Relaxed point defects in Zn2S4Se3Bi2Sb4Te4 (P-3m1)

Each is one defect in a periodic cell, named by the atoms that it adds and removes. Nearby atoms may have rearranged, and its site needn't be the most stable one. Unless it was free, the lattice is the bulk crystal's, which may come from another functional.

One Zn vacancy (Bi14S28Sb28Se21Te28Zn13), relaxed in r2SCAN+rVV10:
132
Lattice="-10.2338 -3.5451 0 8.1871 -7.0902 0 0 0 36.0814" pbc="T T T"
Zn 1.918 -8.271 0.892
Zn -8.124 -4.63 0.904
Zn 3.96 -4.791 1.148
Zn -4.124 -4.683 1.148
S -0.173 -9.364 1.25
S 1.851 -5.865 1.367
S -4.201 -2.332 1.414
S -0.042 -2.234 1.364
S 5.93 -5.994 1.518
S -6.169 -5.917 1.46
S -2.062 -5.706 1.522
Zn -0.093 -4.547 1.729
Zn -2.177 -1.19 1.741
Se 1.985 -8.263 4.337
Se -2.089 -8.249 4.299
Se -8.206 -4.67 4.344
Se -4.129 -4.699 4.38
Se -0.023 -4.672 4.41
Se 4.037 -4.691 4.366
Se -2.095 -1.181 4.408
Bi -2.049 -10.569 5.91
Bi -4.111 -7.082 5.912
Bi -0.059 -7.115 5.909
Bi 4.004 -7.043 5.936
Bi -6.174 -3.515 5.933
Bi -2.113 -3.535 5.982
Bi 2.041 -3.484 5.953
S -0.061 -9.411 7.722
S 2.019 -5.873 7.731
S 6.084 -5.894 7.748
S -6.17 -5.885 7.762
S -2.092 -5.895 7.756
S -4.12 -2.33 7.756
S -0.038 -2.327 7.779
Sb -0.044 -4.688 9.447
Sb 4.061 -4.702 9.432
Sb -2.078 -1.152 9.438
Sb -2.091 -8.246 9.458
Sb 2.014 -8.239 9.476
Sb -8.231 -4.71 9.461
Sb -4.132 -4.704 9.461
Te -4.136 -7.067 11.23
Te -0.041 -7.062 11.224
Te 4.054 -7.062 11.224
Te 8.148 -7.064 11.23
Te -6.176 -3.516 11.233
Te -2.079 -3.519 11.224
Te 2.009 -3.518 11.219
Te -0.005 -9.449 14.419
Te -6.146 -5.903 14.418
Te -2.052 -5.904 14.419
Te 2.041 -5.903 14.418
Te 6.134 -5.904 14.419
Te -4.098 -2.359 14.418
Te -0.005 -2.358 14.419
Sb -2.051 -8.267 16.193
Sb 2.042 -8.268 16.192
Sb -8.192 -4.722 16.193
Sb -4.098 -4.722 16.192
Sb -0.005 -4.722 16.193
Sb 4.089 -4.722 16.193
Sb -2.051 -1.178 16.193
Se -4.097 -7.087 18.021
Se -0.003 -7.087 18.021
Se 4.089 -7.087 18.022
Se 8.184 -7.087 18.022
Se -6.143 -3.541 18.021
Se -2.05 -3.541 18.023
Se 2.043 -3.541 18.022
Sb -0.002 -9.451 19.86
Sb -6.142 -5.906 19.859
Sb -2.049 -5.906 19.861
Sb 2.045 -5.905 19.86
Sb 6.138 -5.906 19.859
Sb -4.095 -2.36 19.861
Sb -0.002 -2.361 19.86
Te -2.049 -8.271 21.631
Te 2.044 -8.269 21.632
Te -8.187 -4.725 21.631
Te -4.095 -4.725 21.632
Te -0.002 -4.725 21.632
Te 4.092 -4.724 21.63
Te -2.048 -1.179 21.632
Te -4.063 -7.113 24.821
Te 0.027 -7.112 24.822
Te 4.126 -7.107 24.82
Te -10.195 -3.569 24.828
Te -6.106 -3.562 24.827
Te -2.017 -3.563 24.816
Te 2.079 -3.568 24.82
Sb 0.027 -9.469 26.619
Sb -6.12 -5.929 26.599
Sb -2.004 -5.942 26.587
Sb 2.093 -5.935 26.607
Sb 6.167 -5.916 26.599
Sb -4.069 -2.393 26.59
Sb 0.037 -2.374 26.584
S -1.995 -8.282 28.264
S 2.086 -8.284 28.299
S 0.029 -4.78 28.318
S 4.123 -4.77 28.259
S -8.159 -4.744 28.267
S -4.084 -4.72 28.299
S -1.992 -1.207 28.322
Bi -4.042 -7.126 30.118
Bi 0.032 -7.059 30.128
Bi 4.118 -7.113 30.13
Bi -6.068 -3.588 30.11
Bi -2.017 -3.572 30.123
Bi 2.089 -3.553 30.106
Bi -0.012 -0.045 30.111
Se 0.027 -9.477 31.698
Se -2.033 -5.951 31.704
Se -6.083 -5.944 31.679
Se 2.089 -5.907 31.682
Se 6.182 -5.918 31.701
Se -4.068 -2.397 31.68
Se 0.045 -2.378 31.66
Zn 0.37 -9.668 34.248
S 0.018 -4.645 34.329
S -2.007 -1.27 34.356
S 2.223 -8.253 34.604
S -8.038 -4.902 34.61
S 4.099 -4.831 34.691
S -4.028 -4.746 34.692
Zn 1.919 -5.795 35.033
Zn -3.947 -2.367 35.049
Zn -0.053 -2.396 35.049
Zn -6.016 -6.038 35.087
Zn 5.787 -6.369 35.368
Zn -1.852 -5.41 35.364
S -1.234 -8.783 35.609
